Relaxed point defects in MoSSe (Cm)

Each is one defect in a periodic cell, named by the atoms that it adds and removes. Nearby atoms may have rearranged, and its site needn't be the most stable one. Unless it was free, the lattice is the bulk crystal's, which may come from another functional.

One Mo vacancy (Mo39S40Se40, charge -4), relaxed in r2SCAN+rVV10:
119
Lattice="-12.8993 0 -0.0838 -5.0096 8.1028 -11.148 -5.0096 -8.1028 -11.148" pbc="T T T"
S -18.087 0.005 -21.587
Se -14.888 0.003 -21.174
Mo -10.382 -1.686 -19.482
Mo -16.836 0.005 -19.543
Mo -10.355 1.689 -19.482
Se -18.653 -1.616 -18.839
Se -12.16 0.01 -18.843
Se -18.649 1.629 -18.833
S -15.458 -1.619 -18.429
S -9.014 -0.004 -18.426
S -15.455 1.627 -18.426
Mo -17.183 -1.619 -16.769
Mo -17.18 1.632 -16.765
Mo -10.737 -3.27 -16.699
Mo -10.729 0.005 -16.742
Mo -10.734 3.274 -16.704
S -18.796 -3.245 -16.032
S -12.343 -1.619 -16.012
S -18.795 0.007 -16.035
S -12.344 1.629 -16.014
S -18.795 3.258 -16.032
Se -9.157 -4.878 -15.561
Se -15.615 -3.248 -15.625
Se -9.161 -1.62 -15.596
Se -15.613 0.004 -15.623
Se -9.16 1.626 -15.595
Se -15.615 3.262 -15.62
Se -9.158 4.882 -15.561
Mo -17.548 -3.251 -13.982
Mo -11.1 -1.62 -13.962
Mo -17.548 0.006 -13.985
Mo -11.101 1.628 -13.963
Mo -17.55 3.267 -13.979
Mo -11.102 -4.871 -13.94
Mo -11.104 4.879 -13.941
Se -12.911 0.004 -13.261
Se -12.914 3.25 -13.251
Se -12.925 -6.487 -13.233
Se -6.442 -4.905 -13.16
Se -12.912 -3.242 -13.248
Se -6.454 -1.625 -13.192
Se -6.454 1.638 -13.191
Se -6.447 4.921 -13.163
Se -12.925 6.494 -13.234
S -16.199 -4.908 -12.855
S -16.173 -1.624 -12.864
S -16.175 1.637 -12.862
S -9.722 -6.487 -12.821
S -9.722 -3.241 -12.84
S -9.723 0.004 -12.849
S -9.725 3.249 -12.839
S -16.208 4.924 -12.842
S -9.723 6.493 -12.821
Mo -11.457 -6.481 -11.171
Mo -11.448 -3.241 -11.184
Mo -11.452 0.006 -11.195
Mo -11.454 3.251 -11.185
Mo -11.458 6.489 -11.17
Mo -4.995 -4.818 -11.066
Mo -5 -1.593 -11.112
Mo -5.002 1.605 -11.11
Mo -5.02 4.83 -11.06
S -13.073 -4.859 -10.457
S -13.069 -1.619 -10.474
S -13.072 1.627 -10.473
S -13.079 4.87 -10.458
S -6.462 -6.478 -10.387
S -6.611 -3.203 -10.377
S -6.624 0.004 -10.38
S -6.622 3.201 -10.371
S -6.582 6.417 -10.358
Se -9.875 -1.618 -10.055
Se -9.877 1.627 -10.055
Se -16.265 -6.38 -9.988
Se -9.869 -4.866 -10.039
Se -16.319 -3.209 -10.043
Se -16.323 0.004 -10.049
Se -16.33 3.221 -10.042
Se -9.873 4.871 -10.04
Se -16.359 6.449 -10.025
Mo -11.823 -4.863 -8.418
Mo -11.82 -1.618 -8.434
Mo -11.821 1.628 -8.434
Mo -11.827 4.872 -8.42
Mo -5.363 -3.201 -8.324
Mo -5.37 0.003 -8.328
Mo -5.371 3.206 -8.32
Se -13.635 -3.241 -7.72
Se -13.634 0.004 -7.738
Se -13.636 3.251 -7.72
Se -7.174 -4.828 -7.627
Se -7.187 -1.604 -7.623
Se -7.189 1.605 -7.62
Se -7.186 4.824 -7.612
S -10.442 -3.239 -7.307
S -10.441 0.004 -7.321
S -10.444 3.249 -7.31
S -3.982 -4.815 -7.199
S -3.985 -1.599 -7.201
S -3.988 1.605 -7.201
S -3.992 4.824 -7.201
Mo -12.171 -3.238 -5.66
Mo -12.177 0.007 -5.683
Mo -12.172 3.252 -5.664
Mo -5.729 -1.605 -5.556
Mo -5.731 1.61 -5.554
S -13.795 -1.618 -4.958
S -13.796 1.633 -4.962
S -7.347 -3.223 -4.835
S -7.352 0.002 -4.832
S -7.348 3.227 -4.83
Se -10.598 -1.611 -4.534
Se -10.597 1.623 -4.539
Se -4.145 0.002 -4.413
Mo -12.547 -1.58 -2.926
Mo -12.545 1.599 -2.932
Mo -6.094 0.004 -2.793
Se -1.475 0.009 -2.184
S -11.285 0.012 -1.763

One Se vacancy (Mo40S40Se39, charge -2, atomic moments summing to 1.8 μB), relaxed in r2SCAN+rVV10:
119
Lattice="-12.8993 0 -0.0838 -5.0096 8.1028 -11.148 -5.0096 -8.1028 -11.148" pbc="T T T"
Mo -22.896 0 -22.361
S -18.092 0 -21.606
Se -14.893 -0.002 -21.174
Mo -16.848 -0.001 -19.555
Mo -10.279 -1.595 -19.488
Mo -10.278 1.598 -19.483
Se -18.658 -1.626 -18.848
Se -18.658 1.623 -18.848
S -15.463 -1.618 -18.437
S -8.904 -0.001 -18.388
S -15.462 1.613 -18.437
Mo -17.199 -1.621 -16.779
Mo -10.625 -0.001 -16.756
Mo -17.198 1.62 -16.779
Mo -10.714 -3.228 -16.736
Mo -10.713 3.231 -16.737
S -12.311 -1.569 -16.084
S -12.31 1.571 -16.086
S -18.814 -3.247 -16.048
S -18.815 -0.001 -16.047
S -18.812 3.244 -16.048
Se -9.161 -4.866 -15.587
Se -15.625 -3.245 -15.637
Se -9.12 -1.632 -15.578
Se -15.626 -0.004 -15.634
Se -9.119 1.629 -15.577
Se -15.624 3.238 -15.638
Se -9.161 4.864 -15.586
Mo -11.104 -4.864 -13.962
Mo -17.566 -3.248 -14.001
Mo -11.094 -1.617 -13.981
Mo -17.567 -0.002 -13.999
Mo -11.094 1.618 -13.982
Mo -17.564 3.246 -14
Mo -11.105 4.865 -13.961
Se -12.919 -6.48 -13.255
Se -12.914 -3.233 -13.277
Se -12.91 -0.001 -13.283
Se -12.914 3.232 -13.278
Se -12.919 6.48 -13.255
Se -6.474 -4.878 -13.189
Se -6.477 -1.627 -13.198
Se -6.476 1.624 -13.199
Se -6.473 4.874 -13.19
S -16.186 -4.867 -12.88
S -16.193 -1.626 -12.878
S -9.732 -0.001 -12.85
S -16.192 1.621 -12.877
S -16.185 4.863 -12.881
S -9.731 -6.484 -12.834
S -9.73 -3.24 -12.845
S -9.731 3.239 -12.846
S -9.731 6.484 -12.834
Mo -11.462 -6.483 -11.179
Mo -11.464 -3.241 -11.192
Mo -11.464 0.001 -11.195
Mo -11.464 3.243 -11.193
Mo -11.462 6.486 -11.179
Mo -5.004 -4.879 -11.127
Mo -5.02 -1.625 -11.132
Mo -5.019 1.626 -11.131
Mo -5.003 4.879 -11.127
S -13.079 -4.86 -10.462
S -13.081 -1.621 -10.47
S -13.081 1.62 -10.47
S -13.079 4.86 -10.463
S -6.624 -3.262 -10.393
S -6.634 0 -10.4
S -6.623 3.263 -10.394
S -6.6 -6.531 -10.324
S -6.602 6.531 -10.328
Se -16.287 -6.484 -10.093
Se -16.344 -3.25 -10.079
Se -9.892 -1.623 -10.051
Se -16.35 -0.003 -10.077
Se -9.892 1.618 -10.051
Se -16.343 3.245 -10.078
Se -16.287 6.481 -10.094
Se -9.888 -4.863 -10.043
Se -9.889 4.858 -10.043
Mo -11.83 -4.864 -8.412
Mo -5.372 -3.265 -8.351
Mo -11.832 -1.622 -8.418
Mo -5.387 0 -8.353
Mo -11.833 1.621 -8.418
Mo -5.371 3.265 -8.353
Mo -11.831 4.863 -8.412
Se -13.644 -3.243 -7.707
Se -13.644 -0.002 -7.709
Se -13.645 3.239 -7.707
Se -7.159 -4.976 -7.646
Se -7.187 -1.644 -7.649
Se -7.187 1.645 -7.649
Se -7.158 4.977 -7.648
S -10.454 -3.243 -7.294
S -10.457 -0.002 -7.298
S -10.456 3.239 -7.294
S -3.954 -4.853 -7.23
S -4.006 -1.624 -7.241
S -4.006 1.624 -7.242
S -3.956 4.856 -7.23
Mo -12.187 -3.241 -5.637
Mo -5.731 -1.62 -5.581
Mo -12.187 -0.001 -5.639
Mo -5.731 1.624 -5.582
Mo -12.188 3.24 -5.636
S -7.331 -3.26 -4.868
S -13.803 -1.62 -4.904
S -7.347 0.002 -4.858
S -13.803 1.617 -4.904
S -7.332 3.262 -4.868
Se -10.612 -1.624 -4.497
Se -10.612 1.617 -4.497
Se -4.159 -0.001 -4.44
Mo -12.548 -1.62 -2.86
Mo -12.549 1.617 -2.86
Mo -6.099 0.001 -2.809
Se -1.451 -0.002 -2.039
S -11.167 -0.002 -1.742

One S vacancy (Mo40S39Se40, charge -2, atomic moments summing to 1.8 μB), relaxed in r2SCAN+rVV10:
119
Lattice="-12.8993 0 -0.0838 -5.0096 8.1028 -11.148 -5.0096 -8.1028 -11.148" pbc="T T T"
Mo -10.034 0 -22.292
Se -14.833 -0.002 -21.183
Mo -16.739 -0.002 -19.561
Mo -10.394 -1.622 -19.52
Mo -10.393 1.618 -19.52
Se -18.602 -1.583 -18.929
Se -18.602 1.581 -18.93
Se -12.206 -0.001 -18.805
S -15.416 -1.627 -18.428
S -9.016 -0.003 -18.397
S -15.416 1.627 -18.427
Mo -17.177 -1.622 -16.799
Mo -17.178 1.624 -16.799
Mo -10.75 -3.246 -16.739
Mo -10.746 -0.001 -16.738
Mo -10.747 3.247 -16.737
S -18.803 -3.236 -16.077
S -18.796 0 -16.083
S -18.803 3.238 -16.077
S -12.362 -1.624 -16.002
S -12.361 1.624 -16.003
Se -9.175 -4.869 -15.6
Se -15.615 -3.241 -15.639
Se -9.175 -1.628 -15.597
Se -15.62 -0.001 -15.648
Se -9.174 1.62 -15.598
Se -15.617 3.238 -15.639
Se -9.173 4.864 -15.601
Mo -11.102 -4.876 -13.955
Mo -17.562 -3.243 -14.017
Mo -11.109 -1.626 -13.958
Mo -17.562 0 -14.019
Mo -11.109 1.624 -13.958
Mo -17.562 3.243 -14.017
Mo -11.101 4.876 -13.955
Se -12.905 -6.526 -13.166
Se -6.476 -4.861 -13.222
Se -12.913 -3.259 -13.235
Se -6.475 -1.622 -13.23
Se -12.917 0 -13.241
Se -6.474 1.619 -13.23
Se -12.911 3.257 -13.237
Se -6.476 4.859 -13.223
Se -12.907 6.525 -13.172
S -16.186 -4.862 -12.889
S -16.187 -1.621 -12.897
S -16.188 1.619 -12.897
S -16.187 4.86 -12.889
S -9.694 6.482 -12.85
S -9.693 -6.482 -12.849
S -9.731 -3.25 -12.843
S -9.734 -0.001 -12.84
S -9.73 3.248 -12.843
Mo -11.366 -6.488 -11.166
Mo -11.445 -3.247 -11.175
Mo -5.017 -1.622 -11.155
Mo -11.458 0.002 -11.174
Mo -5.017 1.622 -11.154
Mo -11.444 3.25 -11.177
Mo -11.367 6.494 -11.171
Mo -5.016 -4.864 -11.149
Mo -5.017 4.864 -11.148
S -6.637 -6.48 -10.418
S -13.035 -4.923 -10.448
S -6.633 -3.241 -10.425
S -13.066 -1.632 -10.447
S -6.633 -0.001 -10.428
S -13.065 1.635 -10.447
S -6.634 3.239 -10.425
S -13.033 4.926 -10.449
S -6.638 6.479 -10.418
Se -16.337 -6.49 -10.09
Se -16.34 -3.245 -10.094
Se -16.343 -0.003 -10.097
Se -16.341 3.239 -10.093
Se -16.338 6.483 -10.09
Se -9.838 -4.849 -10.033
Se -9.88 -1.62 -10.039
Se -9.88 1.619 -10.038
Se -9.841 4.852 -10.034
Mo -11.795 -4.864 -8.407
Mo -5.384 -3.243 -8.377
Mo -11.816 -1.617 -8.401
Mo -5.384 -0.002 -8.38
Mo -11.816 1.621 -8.401
Mo -5.385 3.24 -8.376
Mo -11.795 4.866 -8.407
Se -7.194 -4.861 -7.658
Se -13.616 -3.255 -7.709
Se -7.196 -1.622 -7.663
Se -13.629 0.001 -7.7
Se -7.196 1.616 -7.663
Se -13.618 3.256 -7.708
Se -7.196 4.857 -7.658
S -4.008 -4.863 -7.251
S -10.436 -3.236 -7.279
S -4.008 -1.622 -7.256
S -10.442 0.001 -7.277
S -4.008 1.618 -7.256
S -10.435 3.236 -7.279
S -4.009 4.858 -7.25
Mo -12.175 -3.234 -5.63
Mo -5.737 -1.618 -5.597
Mo -12.178 0.003 -5.626
Mo -5.738 1.618 -5.597
Mo -12.175 3.238 -5.631
S -13.797 -1.62 -4.909
S -13.797 1.623 -4.909
S -7.353 -3.23 -4.848
S -7.345 -0.001 -4.844
S -7.355 3.229 -4.847
Se -10.606 -1.62 -4.479
Se -4.16 -0.002 -4.457
Se -10.605 1.619 -4.478
Mo -12.554 -1.618 -2.857
Mo -12.553 1.619 -2.858
Mo -6.08 0 -2.805
Se -1.47 -0.001 -2.071
S -11.179 -0.001 -1.732
